Relaxed structures from a DFT study of S on Si's site next to Zn on Si's site in Si (Fd-3m)

They can include metastable forms, forms that only their symmetry keeps from distorting, and reference structures, such as a clean host or a free molecule. Many lattices were held, and may come from another functional. Learned potentials proposed many of the starting structures, and made any amorphous part.

A supercell with the defect (1 S, 214 Si and 1 Zn atoms), relaxed in r2SCAN:
216
Lattice="16.3327 0 0 0 0 16.3327 0 -16.3327 0" pbc="T T T"
Si 0.683 -15.652 0.687
Si 6.119 -15.653 0.675
Si 11.568 -15.653 0.684
Si 3.404 -12.93 0.68
Si 8.845 -12.931 0.682
Si 14.292 -12.93 0.684
Si 0.682 -10.213 0.675
Si 6.124 -10.208 0.681
Si 11.57 -10.206 0.682
Si 3.403 -7.486 0.683
Si 8.846 -7.486 0.681
Si 14.291 -7.48 0.675
Si 0.68 -4.763 0.683
Si 6.125 -4.765 0.683
Si 11.569 -4.766 0.68
Si 3.402 -2.041 0.683
Si 8.851 -2.042 0.677
Si 14.291 -2.044 0.687
Si 4.764 -14.293 2.041
Si 10.208 -14.291 2.044
Si 15.652 -14.29 2.044
Si 2.042 -11.562 2.035
Si 7.485 -11.569 2.042
Si 12.931 -11.569 2.043
Si 15.654 -8.852 2.035
Si 4.765 -8.845 2.042
Si 10.208 -8.846 2.042
Si 2.043 -6.124 2.044
Si 7.485 -6.125 2.042
Si 12.932 -6.125 2.04
Si 4.764 -3.403 2.045
Si 10.201 -3.403 2.035
Si 15.655 -3.403 2.047
Si 2.042 -0.682 2.047
Si 7.491 -0.68 2.036
Si 12.93 -0.679 2.044
Si 3.405 -15.652 3.405
Si 8.852 -15.653 3.409
Si 14.299 -15.66 3.407
Si 0.684 -12.919 3.391
Si 6.125 -12.931 3.402
Si 11.571 -12.932 3.406
Si 3.403 -10.206 3.402
Si 8.846 -10.208 3.403
Si 14.291 -10.214 3.408
Si 0.678 -7.492 3.396
Si 6.122 -7.484 3.405
Si 11.57 -7.486 3.402
Si 3.395 -4.756 3.412
Si 8.844 -4.765 3.403
Si 14.29 -4.767 3.404
Si 0.683 -2.044 3.411
Si 6.13 -2.039 3.397
Si 11.556 -2.044 3.391
Si 2.04 -14.272 4.744
Si 12.911 -3.401 4.742
Si 7.486 -14.293 4.764
Si 12.937 -14.296 4.764
Si 4.766 -11.566 4.761
Si 10.209 -11.569 4.763
Si 15.657 -11.578 4.772
Si 2.044 -8.842 4.763
Si 7.485 -8.845 4.762
Si 12.932 -8.847 4.763
Si 4.761 -6.121 4.766
Si 10.206 -6.126 4.762
Si 15.66 -6.128 4.759
Si 2.038 -3.399 4.783
Si 7.483 -3.403 4.763
Si 4.766 -0.688 4.761
Si 10.218 -0.683 4.773
Si 15.656 -0.683 4.774
Si 0.72 -15.652 6.103
Si 6.123 -15.652 6.122
Si 11.588 -15.65 6.143
Si 3.408 -12.931 6.12
Si 8.847 -12.93 6.123
Si 14.289 -12.948 6.142
Si 0.681 -10.204 6.124
Si 6.125 -10.206 6.124
Si 11.569 -10.208 6.123
Si 3.395 -7.476 6.132
Si 8.845 -7.486 6.124
Si 14.291 -7.484 6.121
Si 0.653 -4.754 6.134
Si 6.115 -4.756 6.132
Si 11.569 -4.769 6.12
Si 14.289 -2.08 6.102
Si 3.392 -2.015 6.135
Si 8.844 -2.041 6.125
Si 4.784 -14.272 7.487
Si 10.207 -14.294 7.486
Si 15.696 -14.311 7.487
Si 2.05 -11.563 7.477
Si 7.493 -11.562 7.485
Si 12.934 -11.567 7.486
Si 10.202 -8.852 7.485
Si 4.765 -8.842 7.484
Si 15.655 -8.84 7.484
Si 2.039 -6.103 7.489
Si 7.483 -6.124 7.484
Si 12.912 -6.143 7.487
Si 4.744 -3.399 7.489
Si 10.205 -3.409 7.478
Si 15.624 -3.396 7.487
Si 2.037 -0.651 7.49
Si 7.48 -0.682 7.485
Si 12.953 -0.721 7.488
Si 3.424 -15.652 8.808
Si 8.841 -15.652 8.845
Si 0.683 -12.916 8.844
Si 6.137 -12.918 8.843
Si 11.568 -12.928 8.838
Si 3.403 -10.204 8.846
Si 8.852 -10.212 8.846
Si 14.292 -10.201 8.844
Si 0.684 -7.477 8.844
Si 6.131 -7.492 8.849
Si 11.558 -7.497 8.843
Si 8.844 -4.763 8.847
Si 14.293 -4.783 8.806
Zn 0.743 -2.106 8.785
Si 6.117 -2.044 8.845
Si 11.556 -2.043 8.845
Si 14.264 -15.621 8.853
Si 3.394 -4.754 8.875
Si 2.041 -14.311 10.164
Si 7.484 -14.29 10.208
Si 12.916 -14.276 10.233
Si 4.755 -11.578 10.203
Si 10.211 -11.571 10.211
Si 15.655 -11.558 10.205
Si 7.493 -8.852 10.206
Si 2.044 -8.84 10.205
Si 12.931 -8.842 10.207
Si 4.768 -6.128 10.2
Si 10.219 -6.115 10.203
Si 15.658 -6.112 10.202
Si 2.04 -3.396 10.237
Si 7.481 -3.403 10.205
Si 12.953 -3.4 10.165
Si 4.753 -0.683 10.204
Si 10.198 -0.682 10.206
S 15.571 -0.6 10.29
Si 6.12 -15.66 11.561
Si 11.549 -15.65 11.572
Si 0.675 -15.621 11.596
Si 3.385 -12.948 11.571
Si 8.844 -12.93 11.568
Si 14.289 -12.91 11.571
Si 0.683 -10.201 11.568
Si 6.119 -10.214 11.569
Si 11.57 -10.204 11.567
Si 3.406 -7.484 11.569
Si 8.853 -7.48 11.569
Si 14.3 -7.479 11.56
Si 0.721 -4.784 11.567
Si 6.124 -4.767 11.57
Si 11.588 -4.746 11.57
Si 3.426 -2.08 11.571
Si 8.84 -2.044 11.569
Si 14.261 -2.036 11.599
Si 4.763 -14.296 12.923
Si 10.2 -14.284 12.937
Si 15.627 -14.277 12.944
Si 2.042 -11.566 12.926
Si 7.484 -11.569 12.929
Si 12.924 -11.56 12.936
Si 4.764 -8.847 12.928
Si 10.21 -8.844 12.929
Si 15.653 -8.842 12.929
Si 2.04 -6.143 12.948
Si 7.487 -6.125 12.928
Si 12.937 -6.123 12.923
Si 4.785 -3.401 12.949
Si 10.207 -3.402 12.926
Si 15.695 -3.4 12.907
Si 2.039 -0.721 12.907
Si 7.483 -0.679 12.93
Si 12.915 -0.656 12.945
Si 3.385 -15.65 14.272
Si 8.843 -15.653 14.292
Si 14.288 -15.65 14.311
Si 0.689 -12.928 14.292
Si 6.122 -12.932 14.289
Si 11.566 -12.927 14.294
Si 3.404 -10.208 14.291
Si 8.846 -10.206 14.29
Si 14.293 -10.204 14.29
Si 0.684 -7.497 14.302
Si 6.125 -7.486 14.29
Si 11.572 -7.482 14.289
Si 3.408 -4.769 14.291
Si 8.847 -4.766 14.291
Si 14.29 -4.746 14.272
Si 11.566 -2.05 14.294
Si 0.682 -2.043 14.304
Si 6.137 -2.044 14.304
Si 15.649 -11.571 15.649
Si 15.657 -6.115 15.641
Si 4.754 -0.683 15.642
Si 2.041 -14.294 15.653
Si 7.483 -14.291 15.652
Si 12.923 -14.284 15.66
Si 4.764 -11.569 15.651
Si 10.206 -11.566 15.654
Si 2.042 -8.853 15.658
Si 7.486 -8.846 15.652
Si 12.931 -8.844 15.651
Si 4.766 -6.126 15.654
Si 10.209 -6.125 15.651
Si 2.049 -3.409 15.655
Si 7.493 -3.403 15.659
Si 12.934 -3.402 15.653
Si 10.21 -0.677 15.65
Si 15.654 -0.682 15.662
